Relaxed structures from a DFT study of an adlayer of CHC on Ru(0001)

They can include metastable forms and reference structures, such as a clean host or a free molecule. Learned potentials proposed many of the starting structures, and made any amorphous part.

A slab (C18H9Ru64), relaxed in rev-vdW-DF2 with the first 32 atoms held:
91
Lattice="10.8425 0 0 -5.4212 9.3898 0 0 0 25" pbc="T T F"
Ru 0 1.565 6
Ru 2.711 1.565 6
Ru 5.421 1.565 6
Ru 8.132 1.565 6
Ru -1.355 3.912 6
Ru 1.355 3.912 6
Ru 4.066 3.912 6
Ru 6.777 3.912 6
Ru -2.711 6.26 6
Ru 0 6.26 6
Ru 2.711 6.26 6
Ru 5.421 6.26 6
Ru -4.066 8.607 6
Ru -1.355 8.607 6
Ru 1.355 8.607 6
Ru 4.066 8.607 6
Ru 1.355 0.783 8.138
Ru 4.066 0.783 8.138
Ru 6.777 0.783 8.138
Ru 9.487 0.783 8.138
Ru 0 3.13 8.138
Ru 2.711 3.13 8.138
Ru 5.421 3.13 8.138
Ru 8.132 3.13 8.138
Ru -1.355 5.477 8.138
Ru 1.355 5.477 8.138
Ru 4.066 5.477 8.138
Ru 6.777 5.477 8.138
Ru -2.711 7.825 8.138
Ru 0 7.825 8.138
Ru 2.711 7.825 8.138
Ru 5.421 7.825 8.138
Ru -0.003 1.577 10.224
Ru 8.146 1.55 10.243
Ru -1.341 3.904 10.247
Ru 1.343 3.909 10.224
Ru 6.77 3.923 10.234
Ru 2.722 6.249 10.236
Ru -2.723 6.26 10.234
Ru 0.02 6.256 10.243
Ru 4.082 8.603 10.236
Ru 2.694 1.575 10.282
Ru 5.421 1.568 10.258
Ru 4.057 3.923 10.255
Ru -4.08 8.61 10.255
Ru -1.358 8.607 10.258
Ru 1.357 8.606 10.259
Ru 5.427 6.257 10.35
Ru 8.09 3.092 12.336
Ru -1.344 5.534 12.335
Ru 4.105 0.761 12.351
Ru 6.735 0.77 12.364
Ru -0.01 7.868 12.364
Ru 1.446 0.769 12.522
Ru 9.4 0.837 12.498
Ru 5.432 3.045 12.486
Ru 2.768 3.058 12.522
Ru -0.103 3.19 12.462
Ru 1.265 5.526 12.497
Ru 4.11 5.502 12.539
Ru 6.759 5.488 12.532
Ru 5.423 7.775 12.539
Ru -2.632 7.859 12.487
Ru 2.631 7.871 12.456
C 0.145 1.546 13.696
C 1.444 3.797 13.696
C 6.817 3.999 13.745
C -2.766 6.182 13.746
C 2.832 6.251 13.743
C 4.134 8.508 13.744
C 4.165 4.04 13.777
C -4.127 8.459 13.778
C 0.007 9.387 13.951
C -0.988 2.133 14.112
C 4.063 2.75 14.145
C 6.914 2.711 14.088
C 0.37 4.484 14.112
C -1.602 6.742 14.088
C 1.682 6.847 14.1
C -3.06 9.193 14.146
C 3.043 9.206 14.1
H 7.926 0.06 15.012
H 6.875 2.119 15
H 9.381 2.421 15.047
H -0.116 4.75 15.047
H -1.106 7.068 15
H 1.202 7.191 15.013
H 2.911 0.039 15.052
H 4.135 2.155 15.052
C 5.414 0.004 15.204
H 5.39 0.015 16.278

A slab (C18H9Ru64), relaxed in rev-vdW-DF2 with the first 32 atoms held:
91
Lattice="10.8425 0 0 -5.4212 9.3898 0 0 0 25" pbc="T T F"
Ru 0 1.565 6
Ru 2.711 1.565 6
Ru 5.421 1.565 6
Ru 8.132 1.565 6
Ru -1.355 3.912 6
Ru 1.355 3.912 6
Ru 4.066 3.912 6
Ru 6.777 3.912 6
Ru -2.711 6.26 6
Ru 0 6.26 6
Ru 2.711 6.26 6
Ru 5.421 6.26 6
Ru -4.066 8.607 6
Ru -1.355 8.607 6
Ru 1.355 8.607 6
Ru 4.066 8.607 6
Ru 1.355 0.783 8.138
Ru 4.066 0.783 8.138
Ru 6.777 0.783 8.138
Ru 9.487 0.783 8.138
Ru 0 3.13 8.138
Ru 2.711 3.13 8.138
Ru 5.421 3.13 8.138
Ru 8.132 3.13 8.138
Ru -1.355 5.477 8.138
Ru 1.355 5.477 8.138
Ru 4.066 5.477 8.138
Ru 6.777 5.477 8.138
Ru -2.711 7.825 8.138
Ru 0 7.825 8.138
Ru 2.711 7.825 8.138
Ru 5.421 7.825 8.138
Ru -0.039 1.583 10.228
Ru 2.731 1.589 10.24
Ru 1.349 3.915 10.219
Ru 4.059 3.912 10.245
Ru 6.756 3.918 10.239
Ru -2.73 6.224 10.21
Ru 2.729 6.252 10.234
Ru -4.082 8.595 10.206
Ru 5.409 1.556 10.256
Ru 8.136 1.566 10.297
Ru -1.351 3.875 10.253
Ru 0.023 6.26 10.255
Ru -1.339 8.625 10.263
Ru 1.352 8.604 10.275
Ru 4.082 8.589 10.255
Ru 5.42 6.266 10.356
Ru 1.394 0.802 12.255
Ru -1.348 5.493 12.327
Ru -2.648 7.771 12.309
Ru 6.667 0.734 12.367
Ru -0.036 7.832 12.398
Ru 5.408 3.031 12.476
Ru -0.027 3.092 12.478
Ru 2.734 3.069 12.482
Ru 8.065 3.067 12.548
Ru 1.254 5.508 12.489
Ru 4.107 5.5 12.541
Ru 6.745 5.468 12.527
Ru 2.636 7.871 12.493
Ru 3.98 0.713 12.649
Ru 9.449 0.753 12.558
Ru 5.497 7.817 12.577
C -3.862 8.675 13.623
C 1.431 3.76 13.719
C -2.738 6.2 13.689
C 2.817 6.233 13.741
C 9.361 2.473 13.82
C 4.118 4 13.751
C 6.689 4.046 13.797
C 4.207 8.448 13.82
C -1.605 6.816 14.044
C 5.297 0.036 14.079
C 2.352 0.328 14.068
C -0.391 1.744 14.113
C 4.03 2.709 14.144
C 6.737 2.748 14.144
C 0.366 4.495 14.091
C 1.663 6.83 14.095
C 3.086 9.123 14.146
H 7.968 0.027 15.041
H 2.35 0.853 15.031
H 0.178 1.443 14.988
H 6.694 2.147 15.047
H -0.17 4.732 15.007
H 1.174 7.136 15.017
H -1.181 7.169 14.983
H 4.078 2.193 15.103
C 0.069 9.354 15.315
H 0.304 9.198 16.351

A slab (C18H9Ru64), relaxed in rev-vdW-DF2 with the first 32 atoms held:
91
Lattice="10.8425 0 0 -5.4212 9.3898 0 0 0 25" pbc="T T F"
Ru 0 1.565 6
Ru 2.711 1.565 6
Ru 5.421 1.565 6
Ru 8.132 1.565 6
Ru -1.355 3.912 6
Ru 1.355 3.912 6
Ru 4.066 3.912 6
Ru 6.777 3.912 6
Ru -2.711 6.26 6
Ru 0 6.26 6
Ru 2.711 6.26 6
Ru 5.421 6.26 6
Ru -4.066 8.607 6
Ru -1.355 8.607 6
Ru 1.355 8.607 6
Ru 4.066 8.607 6
Ru 1.355 0.783 8.138
Ru 4.066 0.783 8.138
Ru 6.777 0.783 8.138
Ru 9.487 0.783 8.138
Ru 0 3.13 8.138
Ru 2.711 3.13 8.138
Ru 5.421 3.13 8.138
Ru 8.132 3.13 8.138
Ru -1.355 5.477 8.138
Ru 1.355 5.477 8.138
Ru 4.066 5.477 8.138
Ru 6.777 5.477 8.138
Ru -2.711 7.825 8.138
Ru 0 7.825 8.138
Ru 2.711 7.825 8.138
Ru 5.421 7.825 8.138
Ru 5.408 1.528 10.247
Ru -0.035 1.579 10.233
Ru 2.734 1.583 10.246
Ru 1.34 3.925 10.214
Ru 4.055 3.915 10.227
Ru 6.759 3.932 10.226
Ru -2.727 6.233 10.221
Ru 2.736 6.249 10.243
Ru -4.077 8.599 10.21
Ru -1.333 8.63 10.246
Ru 8.134 1.561 10.3
Ru -1.351 3.881 10.253
Ru 0.025 6.273 10.268
Ru 1.358 8.605 10.287
Ru 4.081 8.584 10.257
Ru 5.421 6.266 10.364
Ru 1.399 0.796 12.273
Ru 5.474 3.054 12.347
Ru -1.33 5.499 12.337
Ru -2.637 7.813 12.319
Ru 6.674 0.746 12.38
Ru 2.701 3.085 12.429
Ru -0.05 7.874 12.414
Ru -0.039 3.094 12.47
Ru 8.086 3.087 12.54
Ru 6.767 5.484 12.531
Ru 1.27 5.551 12.49
Ru 2.64 7.854 12.522
Ru 9.453 0.76 12.558
Ru 4.122 5.441 12.574
Ru 5.485 7.811 12.572
Ru 3.977 0.834 12.88
C -3.884 8.655 13.627
C 1.418 3.804 13.681
C 4.174 3.779 13.664
C -2.702 6.221 13.678
C 9.355 2.483 13.827
C 6.686 4.041 13.78
C 2.88 6.194 13.794
C 4.207 8.459 13.823
C -1.581 6.875 14.027
C 2.281 0.31 14.144
C -0.398 1.756 14.123
C 6.702 2.742 14.11
C 0.34 4.518 14.065
C 1.727 6.802 14.132
C 3.083 9.133 14.146
C 3.756 2.566 14.194
C 5.235 0.095 14.28
H 7.973 0.053 15.041
H 0.162 1.456 15.002
H 6.612 2.137 15.008
H -0.177 4.745 14.996
H 1.213 7.116 15.036
H -1.18 7.229 14.977
H 2.186 0.793 15.124
H 3.393 2.379 15.212
C 0.142 9.318 15.47
H 0.505 9.108 16.459

A slab (C20H10Ru64), relaxed in rev-vdW-DF2 with the first 32 atoms held:
94
Lattice="10.8425 0 0 -5.4212 9.3898 0 0 0 25" pbc="T T F"
Ru 0 1.565 6
Ru 2.711 1.565 6
Ru 5.421 1.565 6
Ru 8.132 1.565 6
Ru -1.355 3.912 6
Ru 1.355 3.912 6
Ru 4.066 3.912 6
Ru 6.777 3.912 6
Ru -2.711 6.26 6
Ru 0 6.26 6
Ru 2.711 6.26 6
Ru 5.421 6.26 6
Ru -4.066 8.607 6
Ru -1.355 8.607 6
Ru 1.355 8.607 6
Ru 4.066 8.607 6
Ru 1.355 0.783 8.138
Ru 4.066 0.783 8.138
Ru 6.777 0.783 8.138
Ru 9.487 0.783 8.138
Ru 0 3.13 8.138
Ru 2.711 3.13 8.138
Ru 5.421 3.13 8.138
Ru 8.132 3.13 8.138
Ru -1.355 5.477 8.138
Ru 1.355 5.477 8.138
Ru 4.066 5.477 8.138
Ru 6.777 5.477 8.138
Ru -2.711 7.825 8.138
Ru 0 7.825 8.138
Ru 2.711 7.825 8.138
Ru 5.421 7.825 8.138
Ru 2.725 1.522 10.249
Ru -0.016 1.58 10.215
Ru 8.134 1.558 10.229
Ru -1.357 3.902 10.226
Ru 1.331 3.934 10.211
Ru 4.05 3.925 10.233
Ru 6.776 3.948 10.234
Ru -2.746 6.256 10.231
Ru 0.036 6.264 10.227
Ru 5.401 1.533 10.26
Ru 2.712 6.269 10.283
Ru 5.43 6.256 10.321
Ru -4.059 8.612 10.268
Ru -1.343 8.647 10.265
Ru 1.367 8.62 10.276
Ru 4.068 8.592 10.257
Ru 2.643 3.079 12.261
Ru -1.328 5.535 12.277
Ru 9.358 0.852 12.421
Ru 5.403 3.056 12.367
Ru 8.125 3.112 12.353
Ru -0.056 3.276 12.387
Ru -2.641 8.002 12.38
Ru 1.319 0.839 12.49
Ru 6.712 0.811 12.496
Ru 1.257 5.543 12.488
Ru -0.057 7.858 12.464
Ru 4.011 5.409 12.574
Ru 2.634 7.805 12.566
Ru 6.785 5.504 12.711
Ru 5.469 7.894 12.667
Ru 3.833 0.994 13.575
C 0.039 1.716 13.635
C 3.984 3.642 13.613
C -2.58 6.332 13.615
C 6.841 3.833 13.695
C 4.04 8.645 13.723
C 5.363 6.321 13.846
C 0.137 9.302 13.911
C -1.143 2.288 13.984
C 6.644 2.53 14.037
C -1.411 6.926 13.975
C -3.049 9.193 13.959
C 0.458 4.484 14.091
C 2.952 9.348 14.107
C 3.031 6.407 14.153
C 1.698 6.662 14.159
C -4.365 8.903 14.231
C 3.216 2.777 14.374
C 4.272 5.988 14.703
H 9.273 2.573 14.948
H 6.528 2.102 15.038
H 1.092 7.002 14.999
H -1.042 7.08 14.994
C 4.985 0.286 15.051
H 7.968 0.276 15.068
H 2.527 3.006 15.192
H -4.88 9.174 15.161
C 0.345 4.43 15.332
H 4.324 5.251 15.511
H 5.001 0.177 16.134
H 0.211 4.331 16.391

A slab (C20H10Ru64), relaxed in rev-vdW-DF2 with the first 32 atoms held:
94
Lattice="10.8425 0 0 -5.4212 9.3898 0 0 0 25" pbc="T T F"
Ru 0 1.565 6
Ru 2.711 1.565 6
Ru 5.421 1.565 6
Ru 8.132 1.565 6
Ru -1.355 3.912 6
Ru 1.355 3.912 6
Ru 4.066 3.912 6
Ru 6.777 3.912 6
Ru -2.711 6.26 6
Ru 0 6.26 6
Ru 2.711 6.26 6
Ru 5.421 6.26 6
Ru -4.066 8.607 6
Ru -1.355 8.607 6
Ru 1.355 8.607 6
Ru 4.066 8.607 6
Ru 1.355 0.783 8.138
Ru 4.066 0.783 8.138
Ru 6.777 0.783 8.138
Ru 9.487 0.783 8.138
Ru 0 3.13 8.138
Ru 2.711 3.13 8.138
Ru 5.421 3.13 8.138
Ru 8.132 3.13 8.138
Ru -1.355 5.477 8.138
Ru 1.355 5.477 8.138
Ru 4.066 5.477 8.138
Ru 6.777 5.477 8.138
Ru -2.711 7.825 8.138
Ru 0 7.825 8.138
Ru 2.711 7.825 8.138
Ru 5.421 7.825 8.138
Ru 5.4 1.533 10.249
Ru 8.122 1.545 10.238
Ru -0.008 1.576 10.22
Ru -1.324 3.905 10.224
Ru 1.34 3.928 10.229
Ru 4.059 3.92 10.239
Ru 6.777 3.933 10.222
Ru -2.728 6.253 10.238
Ru 0.025 6.266 10.246
Ru 2.735 6.259 10.246
Ru -4.077 8.607 10.239
Ru 1.384 8.626 10.238
Ru 4.078 8.58 10.237
Ru 2.724 1.555 10.302
Ru 5.403 6.286 10.333
Ru -1.359 8.648 10.255
Ru 8.135 3.108 12.302
Ru -1.401 5.494 12.343
Ru -0.037 7.898 12.341
Ru 6.715 0.773 12.379
Ru 9.382 0.814 12.438
Ru 5.495 3.032 12.354
Ru -0.108 3.192 12.446
Ru -2.655 7.752 12.389
Ru 1.417 0.766 12.464
Ru 2.74 3.076 12.455
Ru 1.275 5.543 12.492
Ru 6.808 5.478 12.45
Ru 2.617 7.854 12.503
Ru 4.129 5.417 12.717
Ru 5.488 7.793 12.742
Ru 4.023 0.815 13.13
C 0.108 1.535 13.637
C 4.214 3.686 13.705
C 1.431 3.817 13.659
C 6.954 3.976 13.674
C -3.816 8.585 13.739
C 2.766 6.175 13.8
C -1.116 7.153 13.751
C 4.092 8.623 13.773
C 6.822 2.686 14.028
C -1.007 2.14 14.072
C 0.352 4.482 14.098
C -2.14 6.411 14.143
C 2.932 9.245 14.074
C 5.482 6.25 14.174
C 1.697 6.886 14.161
C 2.335 0.228 14.311
C 3.678 2.554 14.301
C 4.988 0.324 14.82
H 7.799 0.145 14.968
H 6.72 2.131 14.962
H 9.356 2.402 15.012
H -0.13 4.756 15.033
H -2.745 6.203 15.022
H 1.161 7.259 15.03
H 2.166 0.689 15.291
H 3.202 2.482 15.286
C 5.617 6.163 15.418
C 5.44 0.113 15.946
H 5.727 6.021 16.475
H 0.393 9.29 16.927

A slab (C20H10Ru64), relaxed in rev-vdW-DF2 with the first 32 atoms held:
94
Lattice="10.8425 0 0 -5.4212 9.3898 0 0 0 25" pbc="T T F"
Ru 0 1.565 6
Ru 2.711 1.565 6
Ru 5.421 1.565 6
Ru 8.132 1.565 6
Ru -1.355 3.912 6
Ru 1.355 3.912 6
Ru 4.066 3.912 6
Ru 6.777 3.912 6
Ru -2.711 6.26 6
Ru 0 6.26 6
Ru 2.711 6.26 6
Ru 5.421 6.26 6
Ru -4.066 8.607 6
Ru -1.355 8.607 6
Ru 1.355 8.607 6
Ru 4.066 8.607 6
Ru 1.355 0.783 8.138
Ru 4.066 0.783 8.138
Ru 6.777 0.783 8.138
Ru 9.487 0.783 8.138
Ru 0 3.13 8.138
Ru 2.711 3.13 8.138
Ru 5.421 3.13 8.138
Ru 8.132 3.13 8.138
Ru -1.355 5.477 8.138
Ru 1.355 5.477 8.138
Ru 4.066 5.477 8.138
Ru 6.777 5.477 8.138
Ru -2.711 7.825 8.138
Ru 0 7.825 8.138
Ru 2.711 7.825 8.138
Ru 5.421 7.825 8.138
Ru 2.73 1.524 10.25
Ru 5.411 1.537 10.232
Ru 8.137 1.54 10.233
Ru -0.013 1.576 10.2
Ru -1.336 3.942 10.221
Ru 1.334 3.933 10.215
Ru 4.054 3.92 10.246
Ru 6.778 3.948 10.233
Ru -2.766 6.272 10.227
Ru 0.007 6.262 10.25
Ru -1.334 8.654 10.246
Ru 5.426 6.243 10.323
Ru 2.728 6.258 10.279
Ru -4.072 8.62 10.262
Ru 1.348 8.628 10.273
Ru 4.071 8.609 10.258
Ru 2.683 3.053 12.301
Ru 8.15 3.135 12.276
Ru 9.454 0.94 12.402
Ru 5.457 3 12.358
Ru 0.02 3.245 12.44
Ru -1.351 5.593 12.44
Ru 2.641 7.738 12.432
Ru -2.614 7.975 12.402
Ru -0.011 7.966 12.406
Ru 1.38 0.807 12.469
Ru 4.032 5.389 12.606
Ru 1.314 5.541 12.552
Ru 6.765 5.459 12.717
Ru 5.438 7.911 12.671
Ru 6.895 0.789 12.773
Ru 3.869 0.911 13.614
C 4.058 3.615 13.615
C 3.885 8.702 13.622
C 0.154 1.675 13.687
C 6.929 3.723 13.681
C -2.746 6.353 13.715
C -0.268 4.794 13.79
C 5.367 6.337 13.848
C -1.03 2.229 14.037
C -1.617 7.005 14.044
C -3.076 9.169 13.973
C 0.19 9.262 14.029
C 6.538 2.479 14.129
C 0.901 4.258 14.149
C 8.407 0.212 14.164
C 3.053 6.452 14.178
C 1.733 6.722 14.182
C -4.405 8.895 14.235
C 3.386 2.702 14.416
C 4.287 6.024 14.723
H -1.493 2.611 14.945
H 1.115 7.088 15.004
H -1.154 7.25 14.996
C 4.945 0.171 15.138
H 6.181 2.229 15.136
H 1.379 3.914 15.057
H 8.375 0.609 15.185
H -4.922 9.194 15.157
H 2.828 2.885 15.34
H 4.337 5.296 15.54
H 4.907 0.06 16.219

A slab (C20H10Ru64), relaxed in rev-vdW-DF2 with the first 32 atoms held:
94
Lattice="10.8425 0 0 -5.4212 9.3898 0 0 0 25" pbc="T T F"
Ru 0 1.565 6
Ru 2.711 1.565 6
Ru 5.421 1.565 6
Ru 8.132 1.565 6
Ru -1.355 3.912 6
Ru 1.355 3.912 6
Ru 4.066 3.912 6
Ru 6.777 3.912 6
Ru -2.711 6.26 6
Ru 0 6.26 6
Ru 2.711 6.26 6
Ru 5.421 6.26 6
Ru -4.066 8.607 6
Ru -1.355 8.607 6
Ru 1.355 8.607 6
Ru 4.066 8.607 6
Ru 1.355 0.783 8.138
Ru 4.066 0.783 8.138
Ru 6.777 0.783 8.138
Ru 9.487 0.783 8.138
Ru 0 3.13 8.138
Ru 2.711 3.13 8.138
Ru 5.421 3.13 8.138
Ru 8.132 3.13 8.138
Ru -1.355 5.477 8.138
Ru 1.355 5.477 8.138
Ru 4.066 5.477 8.138
Ru 6.777 5.477 8.138
Ru -2.711 7.825 8.138
Ru 0 7.825 8.138
Ru 2.711 7.825 8.138
Ru 5.421 7.825 8.138
Ru 5.399 1.534 10.246
Ru 8.122 1.53 10.239
Ru -0.014 1.576 10.218
Ru -1.336 3.901 10.229
Ru 1.339 3.919 10.218
Ru 4.063 3.924 10.24
Ru 6.765 3.941 10.228
Ru -2.741 6.256 10.228
Ru 0.026 6.286 10.239
Ru 2.744 6.256 10.243
Ru -4.078 8.604 10.24
Ru -1.34 8.643 10.246
Ru 4.086 8.58 10.243
Ru 2.719 1.56 10.295
Ru 1.353 8.609 10.267
Ru 5.42 6.261 10.379
Ru 8.133 3.083 12.298
Ru -1.315 5.5 12.298
Ru 6.722 0.789 12.397
Ru 9.393 0.82 12.443
Ru 5.47 3.038 12.351
Ru -0.104 3.19 12.44
Ru 1.275 5.54 12.443
Ru -2.607 7.828 12.351
Ru -0.033 7.869 12.397
Ru 1.41 0.781 12.455
Ru 2.74 3.083 12.455
Ru 2.626 7.874 12.486
Ru 6.823 5.45 12.626
Ru 4.114 5.432 12.747
Ru 5.484 7.806 12.748
Ru 4.02 0.809 13.105
C 0.111 1.541 13.654
C 4.2 3.695 13.717
C 1.432 3.828 13.654
C 6.907 3.829 13.688
C -2.573 6.189 13.688
C -3.81 8.6 13.717
C 2.715 6.218 13.783
C 4.104 8.625 13.783
C 6.792 2.523 14.005
C -1.5 6.94 14.006
C -1.004 2.146 14.081
C 0.351 4.491 14.081
C 1.606 6.92 14.085
C 2.941 9.234 14.085
C 5.44 6.249 14.211
C 2.344 0.235 14.297
C 3.679 2.547 14.297
C 4.982 0.253 14.769
H 7.808 0.122 14.982
H 6.679 2.002 14.959
H 9.355 2.425 15.014
H -0.133 4.77 15.014
H -1.105 7.297 14.96
H 1.089 7.262 14.982
H 2.178 0.69 15.28
H 3.203 2.463 15.28
C 5.529 6.199 15.462
C 5.405 0.008 15.9
H 5.728 6.085 16.51
H 0.351 9.184 16.884

A slab (C22H11Ru64), relaxed in rev-vdW-DF2 with the first 32 atoms held:
97
Lattice="10.8425 0 0 -5.4212 9.3898 0 0 0 25" pbc="T T F"
Ru 0 1.565 6
Ru 2.711 1.565 6
Ru 5.421 1.565 6
Ru 8.132 1.565 6
Ru -1.355 3.912 6
Ru 1.355 3.912 6
Ru 4.066 3.912 6
Ru 6.777 3.912 6
Ru -2.711 6.26 6
Ru 0 6.26 6
Ru 2.711 6.26 6
Ru 5.421 6.26 6
Ru -4.066 8.607 6
Ru -1.355 8.607 6
Ru 1.355 8.607 6
Ru 4.066 8.607 6
Ru 1.355 0.783 8.138
Ru 4.066 0.783 8.138
Ru 6.777 0.783 8.138
Ru 9.487 0.783 8.138
Ru 0 3.13 8.138
Ru 2.711 3.13 8.138
Ru 5.421 3.13 8.138
Ru 8.132 3.13 8.138
Ru -1.355 5.477 8.138
Ru 1.355 5.477 8.138
Ru 4.066 5.477 8.138
Ru 6.777 5.477 8.138
Ru -2.711 7.825 8.138
Ru 0 7.825 8.138
Ru 2.711 7.825 8.138
Ru 5.421 7.825 8.138
Ru 8.116 1.532 10.238
Ru -0.018 1.585 10.207
Ru 2.728 1.556 10.245
Ru -1.334 3.949 10.246
Ru 1.34 3.919 10.233
Ru 4.082 3.919 10.243
Ru 6.776 3.93 10.239
Ru -2.741 6.24 10.22
Ru -4.096 8.609 10.215
Ru -1.322 8.635 10.24
Ru 4.083 8.58 10.244
Ru 5.416 1.551 10.266
Ru -0.023 6.274 10.265
Ru 2.736 6.257 10.253
Ru 5.415 6.271 10.348
Ru 1.346 8.605 10.28
Ru 2.691 3.112 12.338
Ru 8.139 3.076 12.31
Ru -2.622 7.828 12.295
Ru 1.418 0.795 12.382
Ru 9.386 0.797 12.435
Ru 5.446 3.023 12.438
Ru -0.046 3.142 12.37
Ru 1.321 5.5 12.401
Ru -0.02 7.836 12.413
Ru 6.713 0.747 12.45
Ru 2.623 7.865 12.502
Ru -1.275 5.425 12.635
Ru 6.797 5.472 12.588
Ru 4.089 5.471 12.666
Ru 5.51 7.826 12.744
Ru 3.998 0.803 12.81
C 0.125 1.535 13.6
C 4.009 3.801 13.652
C 6.9 3.892 13.679
C 2.699 6.217 13.746
C -2.727 6.301 13.702
C -3.765 8.672 13.699
C 1.337 3.881 13.818
C 4.131 8.608 13.78
C -1.674 7.093 14.02
C -0.979 2.111 14.067
C 4.201 2.534 14.14
C 6.896 2.603 14.051
C 1.541 6.8 14.094
C 2.989 9.228 14.114
C 5.377 0.072 14.155
C 2.427 0.337 14.188
C 5.416 6.264 14.18
C -1.151 4.809 14.562
H 7.906 0.121 15.034
H 6.876 2.086 15.01
H 9.404 2.401 15.005
H 1.022 7.023 15.022
H -1.302 7.49 14.962
H 2.296 0.885 15.129
C 1.51 3.718 15.051
H 4.428 2.232 15.17
C 5.452 6.163 15.43
C 0.119 9.323 15.39
C -1.233 4.676 15.783
H 1.701 3.587 16.098
H 0.348 9.068 16.408
H 5.622 5.986 16.474
H -1.258 4.481 16.836

A slab (C22H11Ru64), relaxed in rev-vdW-DF2 with the first 32 atoms held:
97
Lattice="10.8425 0 0 -5.4212 9.3898 0 0 0 25" pbc="T T F"
Ru 0 1.565 6
Ru 2.711 1.565 6
Ru 5.421 1.565 6
Ru 8.132 1.565 6
Ru -1.355 3.912 6
Ru 1.355 3.912 6
Ru 4.066 3.912 6
Ru 6.777 3.912 6
Ru -2.711 6.26 6
Ru 0 6.26 6
Ru 2.711 6.26 6
Ru 5.421 6.26 6
Ru -4.066 8.607 6
Ru -1.355 8.607 6
Ru 1.355 8.607 6
Ru 4.066 8.607 6
Ru 1.355 0.783 8.138
Ru 4.066 0.783 8.138
Ru 6.777 0.783 8.138
Ru 9.487 0.783 8.138
Ru 0 3.13 8.138
Ru 2.711 3.13 8.138
Ru 5.421 3.13 8.138
Ru 8.132 3.13 8.138
Ru -1.355 5.477 8.138
Ru 1.355 5.477 8.138
Ru 4.066 5.477 8.138
Ru 6.777 5.477 8.138
Ru -2.711 7.825 8.138
Ru 0 7.825 8.138
Ru 2.711 7.825 8.138
Ru 5.421 7.825 8.138
Ru 8.115 1.53 10.242
Ru -0.008 1.585 10.211
Ru -1.329 3.947 10.247
Ru 1.343 3.919 10.228
Ru 4.072 3.921 10.238
Ru 6.781 3.942 10.236
Ru -2.736 6.246 10.229
Ru 2.742 6.25 10.245
Ru -4.091 8.61 10.221
Ru -1.323 8.645 10.236
Ru 4.086 8.575 10.239
Ru 5.4 1.535 10.257
Ru 2.727 1.562 10.259
Ru -0.019 6.277 10.26
Ru 1.349 8.603 10.269
Ru 5.416 6.27 10.363
Ru 8.168 3.082 12.307
Ru -2.603 7.84 12.302
Ru 1.44 0.777 12.41
Ru 6.731 0.771 12.399
Ru 9.4 0.803 12.424
Ru 5.498 3.04 12.353
Ru -0.025 3.128 12.37
Ru 2.742 3.085 12.391
Ru 1.336 5.504 12.38
Ru -0.006 7.838 12.384
Ru 2.623 7.862 12.483
Ru -1.255 5.415 12.624
Ru 6.822 5.477 12.603
Ru 4.103 5.435 12.713
Ru 5.484 7.812 12.745
Ru 4.045 0.812 13.052
C 0.145 1.533 13.613
C 4.182 3.709 13.671
C 6.923 3.866 13.671
C -2.688 6.32 13.703
C -3.8 8.615 13.692
C 1.374 3.864 13.8
C 2.681 6.203 13.754
C 4.096 8.619 13.775
C 6.829 2.571 14.019
C -1.602 7.086 13.998
C -0.971 2.094 14.069
C 1.542 6.859 14.061
C 2.936 9.24 14.07
C 3.719 2.538 14.239
C 5.4 6.254 14.195
C 2.364 0.251 14.26
C -1.141 4.794 14.547
C 5.018 0.291 14.72
H -1.208 7.471 14.938
H 7.812 0.132 14.972
H 6.732 2.051 14.973
H 9.393 2.368 15.002
H 1.032 7.15 14.98
C 1.387 3.86 15.061
H 2.192 0.729 15.232
H 3.303 2.412 15.245
C 5.481 6.175 15.445
C -1.24 4.655 15.767
C 5.428 0.064 15.859
H 1.477 3.952 16.125
H 5.728 6.021 16.478
H -1.302 4.47 16.821
H 0.382 9.226 16.837
